Relaxed surfaces of Th3RuTe2 (Cmcm)

Miller indices refer to the conventional cell with roughly a = 3.9 Å, b = 41.4 Å, c = 4.0 Å. A slab's termination, or an adsorbate's site, needn't be the most stable one. Unless it was free, the lattice is the bulk crystal's, which may come from another functional.

A (010) slab (2 Ru, 4 Te and 6 Th atoms), relaxed in r2SCAN+rVV10 with the first 5 atoms held:
12
Lattice="3.8718 0 0 0 3.9142 0 0 0 34.8922" pbc="T T F"
Te 1.936 0.979 13.254
Th 0 2.936 15.05
Te 1.936 0.979 16.914
Th 0 2.936 18.856
Th 1.936 0.979 21.48
Th 0 0.979 7.815
Ru 1.936 2.936 8.372
Ru 1.936 0.979 10.516
Th 0 2.936 10.957
Te 0 2.936 23.391
Th 1.936 0.979 25.391
Te 0 2.936 27.068
